Relaxed structures from a DFT study of iPrOH adsorbed on chlorinated monoclinic HfO2(-111), with 2.3 terminal Cl and 6.9 bridging Cl per nm²

They can include metastable forms and reference structures, such as a clean host or a free molecule. Learned potentials proposed many of the starting structures, and made any amorphous part.

A slab (C3Cl24H8Hf36O61), relaxed in r2SCAN+rVV10 with the first 42 atoms held:
132
Lattice="11.8704 0 0 -4.9449 11.0328 0 0 0 32" pbc="T T F"
Cl 4.511 2.11 5
Cl -1.092 5.788 5.001
Cl 5.171 9.465 5
Cl -0.351 2.509 5.469
Cl 5.913 6.187 5.468
Cl 0.31 9.863 5.469
Cl 7.944 3.608 5.684
Cl 2.34 7.286 5.684
Cl -3.265 10.963 5.684
Cl 7.888 0.628 5.99
Cl 2.283 4.305 5.99
Cl -3.322 7.982 5.99
O 10.39 0.469 7.192
Hf 9.594 2.335 7.177
O 4.785 4.146 7.191
Hf 3.989 6.012 7.177
O -0.821 7.824 7.192
Hf -1.616 9.69 7.177
Hf 3.752 2.41 7.281
Hf -1.853 6.087 7.281
Hf 4.412 9.765 7.281
O 4.139 0.48 7.472
O -1.466 4.158 7.473
O 4.799 7.835 7.473
Hf 6.124 0.074 7.667
Hf 0.519 3.752 7.667
Hf 6.784 7.429 7.666
O 1.78 2.051 7.759
O 8.045 5.729 7.76
O 2.44 9.406 7.759
Hf 0.452 0.42 7.875
Hf 6.717 4.098 7.874
Hf 1.112 7.775 7.874
O 5.896 2.092 8.122
O 0.29 5.77 8.122
O 6.556 9.447 8.122
O -0.585 2.196 8.509
O 5.681 5.873 8.509
O 0.076 9.551 8.509
O 8.383 2.891 8.671
O 2.777 6.569 8.671
O -2.828 10.246 8.671
O 3.763 2.919 9.39
O -1.842 6.601 9.385
O 4.422 10.278 9.373
O 1.03 3.866 9.745
O 7.278 7.541 9.742
O 6.618 0.192 9.752
O 0.229 0.293 9.985
O 6.492 3.971 9.981
O 0.887 7.646 9.992
Hf 5.446 2.03 10.272
Hf -0.16 5.715 10.284
Hf 6.102 9.381 10.27
O -1.401 4.088 10.431
O 4.843 7.761 10.441
O 4.196 0.411 10.457
Hf -0.268 2.313 10.628
Hf 8.54 3.499 10.646
Hf 5.986 5.992 10.622
Hf 2.917 7.154 10.666
Hf 0.372 9.688 10.672
Hf -2.681 10.839 10.678
O 9.678 1.695 10.838
O 4.061 5.361 10.834
O -1.539 9.047 10.852
Hf 8.434 0.06 10.956
Hf 2.818 3.73 10.979
Hf -2.781 7.415 10.968
O 1.762 1.817 11.298
O 8.02 5.509 11.28
O 2.397 9.183 11.293
O 7.255 1.93 11.473
O 1.631 5.573 11.523
O -3.973 9.267 11.479
O 4.497 2.819 11.889
O -1.105 6.519 11.886
O 5.144 10.169 11.864
O -0.106 2.919 12.64
O 6.137 6.585 12.637
O 8.893 3.627 12.724
O 3.232 7.25 12.75
O 0.485 10.243 12.742
O -2.355 10.946 12.773
O 7.999 0.017 13.102
O -3.219 7.368 13.126
O 2.391 3.654 13.153
O 0.169 0.073 13.437
Hf 1.553 1.658 13.42
O 6.493 3.762 13.443
Hf 7.821 5.374 13.403
Hf 2.175 9.048 13.398
Hf 7.782 2.049 13.487
O 0.868 7.404 13.522
Hf -3.497 9.389 13.529
Hf 2.129 5.685 13.566
O 9.742 1.635 13.811
O 4.112 5.268 13.832
Hf 4.53 3.342 13.944
O -1.518 8.991 13.921
Hf -1.106 7.062 13.999
Hf 5.138 10.722 13.958
Hf -1.339 3.465 14.136
O -2.144 5.332 14.15
Hf 4.886 7.122 14.124
O 4.074 8.987 14.127
O 3.46 1.614 14.219
Hf -0.721 10.785 14.396
Cl 6.134 1.482 15.138
Cl 6.584 8.761 15.175
Cl 0.398 5.139 15.267
Cl 0.319 2.183 15.606
Cl 6.587 5.826 15.592
Cl 1.117 9.488 15.639
Cl -2.966 10.537 15.718
Cl 8.625 3.273 15.808
Cl 3.026 6.865 15.846
Cl 4.525 11.017 16.295
Cl 3.944 3.61 16.353
Cl -1.701 7.345 16.356
O 4.263 0.509 16.682
H 4.058 1.465 16.755
H -0.609 9.883 17.846
H 6.56 0.002 17.955
C -0.552 10.961 18.014
H 2.276 0.086 18.449
C 5.738 0.317 18.597
H 5.793 1.401 18.727
C 3.232 0.387 18.873
H 3.244 1.476 18.976
H 0.923 10.884 19.575
H -1.625 10.988 19.871

A slab (C3Cl24H8Hf36O61), relaxed in r2SCAN+rVV10 with the first 42 atoms held:
132
Lattice="11.8704 0 0 -4.9449 11.0328 0 0 0 32" pbc="T T F"
Cl 4.511 2.11 5
Cl -1.092 5.788 5.001
Cl 5.171 9.465 5
Cl -0.351 2.509 5.469
Cl 5.913 6.187 5.468
Cl 0.31 9.863 5.469
Cl 7.944 3.608 5.684
Cl 2.34 7.286 5.684
Cl -3.265 10.963 5.684
Cl 7.888 0.628 5.99
Cl 2.283 4.305 5.99
Cl -3.322 7.982 5.99
O 10.39 0.469 7.192
Hf 9.594 2.335 7.177
O 4.785 4.146 7.191
Hf 3.989 6.012 7.177
O -0.821 7.824 7.192
Hf -1.616 9.69 7.177
Hf 3.752 2.41 7.281
Hf -1.853 6.087 7.281
Hf 4.412 9.765 7.281
O 4.139 0.48 7.472
O -1.466 4.158 7.473
O 4.799 7.835 7.473
Hf 6.124 0.074 7.667
Hf 0.519 3.752 7.667
Hf 6.784 7.429 7.666
O 1.78 2.051 7.759
O 8.045 5.729 7.76
O 2.44 9.406 7.759
Hf 0.452 0.42 7.875
Hf 6.717 4.098 7.874
Hf 1.112 7.775 7.874
O 5.896 2.092 8.122
O 0.29 5.77 8.122
O 6.556 9.447 8.122
O -0.585 2.196 8.509
O 5.681 5.873 8.509
O 0.076 9.551 8.509
O 8.383 2.891 8.671
O 2.777 6.569 8.671
O -2.828 10.246 8.671
O 3.762 2.924 9.384
O -1.843 6.601 9.375
O 4.423 10.274 9.39
O 6.633 0.188 9.745
O 1.013 3.865 9.742
O 7.279 7.548 9.751
O 0.227 0.293 9.982
O 6.493 3.968 9.991
O 0.889 7.648 9.985
Hf 5.444 2.038 10.283
Hf -0.163 5.705 10.273
Hf 6.106 9.385 10.272
O 4.203 0.411 10.434
O -1.422 4.085 10.442
O 4.855 7.766 10.456
Hf -0.279 2.314 10.621
Hf 0.392 9.668 10.627
Hf -2.672 10.851 10.649
Hf 8.523 3.476 10.665
Hf 5.977 6.01 10.667
Hf 2.923 7.161 10.679
O 9.667 1.684 10.831
O 4.066 5.37 10.849
O -1.533 9.05 10.835
Hf 8.422 0.053 10.977
Hf 2.823 3.739 10.97
Hf -2.777 7.417 10.957
O 1.756 1.829 11.281
O 8.002 5.506 11.292
O 2.422 9.171 11.299
O 7.236 1.896 11.522
O 1.633 5.59 11.485
O -3.959 9.282 11.479
O 4.501 2.845 11.882
O -1.121 6.496 11.866
O 5.156 10.176 11.887
O -0.123 2.911 12.635
O 0.555 10.271 12.64
O 8.838 3.576 12.747
O 6.092 6.571 12.737
O -2.326 10.973 12.726
O 3.254 7.267 12.773
O 2.387 3.69 13.127
O -3.216 7.371 13.107
O 3.05 11.01 13.151
O 0.225 0.081 13.45
Hf 1.556 1.693 13.402
Hf 7.786 5.369 13.395
O 0.835 7.427 13.443
Hf 2.218 9.012 13.422
O 6.475 3.727 13.517
Hf 2.115 5.712 13.539
Hf -3.436 9.399 13.498
Hf 7.735 2.009 13.566
O 9.72 1.598 13.815
O -1.473 8.989 13.81
O 4.095 5.311 13.914
Hf 5.185 10.702 13.941
Hf 4.5 3.381 13.992
Hf -1.124 7.045 13.96
O 3.466 1.647 14.13
Hf -1.374 3.446 14.121
O -2.183 5.31 14.121
Hf -0.678 10.816 14.132
O 4.128 8.967 14.214
Hf 4.895 7.106 14.381
Cl 0.327 5.095 15.189
Cl 6.777 8.845 15.165
Cl 6 1.466 15.266
Cl 0.314 2.149 15.591
Cl 6.709 5.808 15.631
Cl 0.974 9.537 15.605
Cl 2.682 6.879 15.725
Cl 8.629 3.2 15.837
Cl -2.589 10.634 15.806
Cl 3.849 3.641 16.332
Cl -1.767 7.341 16.29
Cl 4.525 10.998 16.316
O 4.906 7.886 16.821
H 4.664 8.833 16.794
H 6.752 7.472 17.661
H 5.138 5.565 18.002
C 5.728 7.646 18.008
H 6.132 9.739 18.397
C 5.19 6.409 18.69
C 5.705 8.87 18.897
H 4.186 6.596 19.076
H 4.683 9.106 19.203
H 5.84 6.135 19.523
H 6.292 8.671 19.795

A slab (C3Cl24H8Hf36O61), relaxed in r2SCAN+rVV10 with the first 42 atoms held:
132
Lattice="11.8704 0 0 -4.9449 11.0328 0 0 0 32" pbc="T T F"
Cl 4.511 2.11 5
Cl -1.092 5.788 5.001
Cl 5.171 9.465 5
Cl -0.351 2.509 5.469
Cl 5.913 6.187 5.468
Cl 0.31 9.863 5.469
Cl 7.944 3.608 5.684
Cl 2.34 7.286 5.684
Cl -3.265 10.963 5.684
Cl 7.888 0.628 5.99
Cl 2.283 4.305 5.99
Cl -3.322 7.982 5.99
O 10.39 0.469 7.192
Hf 9.594 2.335 7.177
O 4.785 4.146 7.191
Hf 3.989 6.012 7.177
O -0.821 7.824 7.192
Hf -1.616 9.69 7.177
Hf 3.752 2.41 7.281
Hf -1.853 6.087 7.281
Hf 4.412 9.765 7.281
O 4.139 0.48 7.472
O -1.466 4.158 7.473
O 4.799 7.835 7.473
Hf 6.124 0.074 7.667
Hf 0.519 3.752 7.667
Hf 6.784 7.429 7.666
O 1.78 2.051 7.759
O 8.045 5.729 7.76
O 2.44 9.406 7.759
Hf 0.452 0.42 7.875
Hf 6.717 4.098 7.874
Hf 1.112 7.775 7.874
O 5.896 2.092 8.122
O 0.29 5.77 8.122
O 6.556 9.447 8.122
O -0.585 2.196 8.509
O 5.681 5.873 8.509
O 0.076 9.551 8.509
O 8.383 2.891 8.671
O 2.777 6.569 8.671
O -2.828 10.246 8.671
O 3.761 2.921 9.39
O -1.845 6.6 9.386
O 4.42 10.276 9.383
O 6.622 0.191 9.748
O 1.023 3.867 9.747
O 7.281 7.544 9.746
O 0.229 0.291 9.985
O 6.493 3.968 9.984
O 0.889 7.645 9.988
Hf 5.442 2.03 10.278
Hf -0.165 5.713 10.283
Hf 6.1 9.385 10.279
O 4.193 0.41 10.449
O -1.409 4.087 10.444
O 4.848 7.763 10.447
Hf -0.272 2.314 10.625
Hf 5.99 5.992 10.622
Hf 0.382 9.677 10.639
Hf 8.532 3.485 10.659
Hf 2.92 7.155 10.668
Hf -2.682 10.835 10.671
O 9.674 1.692 10.831
O 4.065 5.365 10.832
O -1.538 9.047 10.835
Hf 8.431 0.06 10.973
Hf 2.819 3.736 10.979
Hf -2.782 7.418 10.976
O 1.757 1.819 11.297
O 8.02 5.502 11.288
O 2.405 9.178 11.298
O 7.243 1.915 11.5
O 1.632 5.581 11.519
O -3.97 9.268 11.502
O 4.493 2.826 11.889
O -1.107 6.522 11.882
O 5.153 10.188 11.876
O -0.115 2.909 12.642
O 6.141 6.586 12.639
O 8.86 3.598 12.739
O 0.512 10.261 12.677
O 3.237 7.258 12.751
O -2.352 10.948 12.76
O 7.982 0.007 13.13
O 2.38 3.669 13.148
O -3.229 7.361 13.136
Hf 1.552 1.669 13.417
Hf 7.817 5.362 13.407
Hf 2.195 9.04 13.413
O 0.196 0.063 13.481
Hf 7.746 2.032 13.54
O 6.478 3.75 13.474
O 0.869 7.41 13.512
Hf 2.128 5.696 13.569
Hf -3.481 9.383 13.56
O 9.724 1.627 13.807
O 4.112 5.289 13.82
O -1.496 8.979 13.841
Hf 4.511 3.357 13.964
Hf -1.104 7.05 13.988
Hf 5.153 10.724 13.98
Hf -1.349 3.449 14.134
O -2.138 5.311 14.115
Hf 4.904 7.123 14.13
O 4.106 8.987 14.116
O 3.454 1.626 14.183
Hf -0.697 10.794 14.226
Cl 6.032 1.481 15.206
Cl 6.621 8.799 15.231
Cl 0.387 5.143 15.266
Cl 0.315 2.17 15.608
Cl 6.581 5.838 15.599
Cl 1.023 9.528 15.618
Cl 8.598 3.266 15.804
Cl 2.994 6.924 15.819
Cl -2.753 10.566 15.76
Cl 3.831 3.692 16.312
Cl -1.811 7.322 16.299
Cl 4.476 11.021 16.289
H 4.155 1.639 17.202
O 4.426 0.717 17.341
H -0.757 9.238 18.079
H 2.749 0.184 18.436
C 3.835 0.274 18.578
C -0.53 9.944 18.879
H 0.554 10.014 18.988
H 3.711 2.27 19.407
C 4.115 1.29 19.67
H 5.191 1.389 19.824
H -0.949 9.552 19.807
H 3.655 0.977 20.609
